Relaxed crystal structures

CsCuO (I4/mmm), relaxed in r2SCAN+U:
{"group": "I4/mmm", "cell": {"a": 9.74, "c": 6.173}, "sites": [["Cs", "8j", 0.2009, 0.5, 0], ["Cu", "8h", 0.1316, 0.1316, 0], ["O", "8i", 0.2662, 0, 0]]}

Cu3AsO3 (I-43d), relaxed in r2SCAN+U:
{"group": "I-43d", "cell": {"a": 11.987}, "sites": [["As", "16c", 0.3458, 0.3458, 0.3458], ["Cu", "48e", 0.1474, 0.172, 0.385], ["O", "48e", 0.2064, 0.3153, 0.3866]]}

Cu3AsO3 (R3c), no spin, relaxed in r2SCAN+U:
{"group": "R3c", "cell": {"a": 17.964, "c": 8.869}, "sites": [["As", "6a", 0, 0, 0.6916], ["As", "18b", 0.0475, 0.6166, 0.3814], ["Cu", "18b", 0.0842, 0.1586, 0.4573], ["Cu", "18b", -0.0244, 0.5254, 0.6737], ["Cu", "18b", 0.3751, 0.9138, 0.3912], ["Cu", "18b", 0.5576, 0.4139, 0.3753], ["O", "18b", 0.0901, 0.0819, 0.5934], ["O", "18b", 0.9876, 0.613, 0.5442], ["O", "18b", 0.4653, 0.9043, 0.4713], ["O", "18b", 0.4744, 0.4345, 0.2922]]}

Cu3AsO3 (R3c), relaxed in r2SCAN+U:
{"group": "R3c", "cell": {"a": 17.965, "c": 8.867}, "sites": [["As", "6a", 0, 0, 0.6916], ["As", "18b", 0.0475, 0.6166, 0.3813], ["Cu", "18b", 0.0842, 0.1586, 0.4573], ["Cu", "18b", -0.0245, 0.5254, 0.6736], ["Cu", "18b", 0.3751, 0.9139, 0.3912], ["Cu", "18b", 0.5576, 0.4139, 0.3753], ["O", "18b", 0.0901, 0.0819, 0.5934], ["O", "18b", 0.9876, 0.6131, 0.5441], ["O", "18b", 0.4653, 0.9043, 0.4713], ["O", "18b", 0.4744, 0.4345, 0.2921]]}

Cu3W2O9 (Pnma), relaxed in r2SCAN+U:
{"group": "Pnma", "cell": {"a": 7.755, "b": 6.894, "c": 14.628}, "sites": [["Cu", "4a", 0, 0, 0], ["Cu", "4c", 0.1586, 0.75, 0.1362], ["Cu", "4c", 0.2029, 0.25, 0.4337], ["W", "4c", 0.255, 0.25, 0.1619], ["W", "4c", 0.144, 0.75, 0.3835], ["O", "4c", 0.0897, 0.75, 0.0095], ["O", "4c", 0.1865, 0.75, 0.2648], ["O", "4c", 0.4609, 0.25, 0.1077], ["O", "8d", 0.2372, 0.963, 0.434], ["O", "8d", 0.1322, 0.0384, 0.1283], ["O", "4c", 0.2853, 0.25, 0.2795], ["O", "4c", 0.9216, 0.75, 0.4026]]}

Cu2CdWO6 (Pbca), relaxed in r2SCAN+U:
{"group": "Pbca", "cell": {"a": 10.819, "b": 9.824, "c": 9.675}, "sites": [["W", "8c", 0.1124, 0.1176, 0.1246], ["Cd", "8c", 0.4061, 0.2441, 0.1438], ["Cu", "8c", 0.1599, 0.398, 0.2616], ["Cu", "8c", 0.2341, 0.121, 0.4109], ["O", "8c", 0.2094, 0.3036, 0.0907], ["O", "8c", 0.1047, 0.2179, 0.3108], ["O", "8c", 0.2844, 0.078, 0.2224], ["O", "8c", 0.0531, 0.966, 0.2034], ["O", "8c", 0.1797, 0.0503, 0.9645], ["O", "8c", 0.9723, 0.1998, 0.0724]]}

PbCu2WO6 (Pbca), relaxed in r2SCAN+U:
{"group": "Pbca", "cell": {"a": 12.156, "b": 9.594, "c": 9.659}, "sites": [["W", "8c", 0.1211, 0.1097, 0.145], ["Pb", "8c", 0.4117, 0.2216, 0.1253], ["Cu", "8c", 0.1763, 0.3888, 0.2843], ["Cu", "8c", 0.2256, 0.1157, 0.4319], ["O", "8c", 0.2059, 0.2996, 0.1085], ["O", "8c", 0.1111, 0.2119, 0.3302], ["O", "8c", 0.27, 0.0699, 0.2467], ["O", "8c", 0.0723, 0.9447, 0.2116], ["O", "8c", 0.1828, 0.0483, 0.9809], ["O", "8c", 0.9914, 0.1847, 0.1009]]}

PbCu2MoO6 (Pbca), relaxed in r2SCAN+U:
{"group": "Pbca", "cell": {"a": 12.062, "b": 9.609, "c": 9.636}, "sites": [["Mo", "8c", 0.1175, 0.1064, 0.1503], ["Pb", "8c", 0.4027, 0.216, 0.1285], ["Cu", "8c", 0.1749, 0.3869, 0.2891], ["Cu", "8c", 0.2263, 0.1149, 0.4361], ["O", "8c", 0.2075, 0.3, 0.1132], ["O", "8c", 0.1116, 0.2101, 0.3346], ["O", "8c", 0.2732, 0.0687, 0.2516], ["O", "8c", 0.0732, 0.9427, 0.2176], ["O", "8c", 0.1821, 0.0496, 0.9868], ["O", "8c", 0.9895, 0.1828, 0.1087]]}

TlBiCu4W2O12 (P212121), relaxed in r2SCAN+U:
{"group": "P2_12_12_1", "cell": {"a": 12.026, "b": 9.482, "c": 9.689}, "sites": [["W", "4a", 0.1226, 0.1045, 0.1551], ["W", "4a", 0.8849, 0.8942, 0.8571], ["Tl", "4a", 0.4152, 0.1947, 0.0754], ["Bi", "4a", 0.5943, 0.7855, 0.8597], ["Cu", "4a", 0.1732, 0.386, 0.2912], ["Cu", "4a", 0.83, 0.6112, 0.7158], ["Cu", "4a", 0.2303, 0.1134, 0.4379], ["Cu", "4a", 0.7811, 0.8835, 0.5669], ["O", "4a", 0.1795, 0.298, 0.108], ["O", "4a", 0.782, 0.6997, 0.8863], ["O", "4a", 0.1097, 0.2064, 0.3435], ["O", "4a", 0.8936, 0.7906, 0.6771], ["O", "4a", 0.265, 0.0677, 0.2501], ["O", "4a", 0.729, 0.9319, 0.7514], ["O", "4a", 0.0774, 0.9246, 0.2158], ["O", "4a", 0.9372, 0.0563, 0.7973], ["O", "4a", 0.167, 0.0474, 0.9823], ["O", "4a", 0.8062, 0.9514, 0.0148], ["O", "4a", 0.9775, 0.1613, 0.146], ["O", "4a", 1.0047, 0.8123, 0.9255]]}

PbCu2WO6 (Cmcm), relaxed in r2SCAN+U:
{"group": "Cmcm", "cell": {"a": 7.833, "b": 13.016, "c": 5.474}, "sites": [["Pb", "4c", 0, 0.0991, 0.25], ["Cu", "8g", 0.1861, 0.4323, 0.25], ["W", "4c", 0, 0.6984, 0.25], ["O", "8e", 0.1833, 0, 0], ["O", "8f", 0, 0.3841, 0.0178], ["O", "8g", 0.1815, 0.7766, 0.25]]}
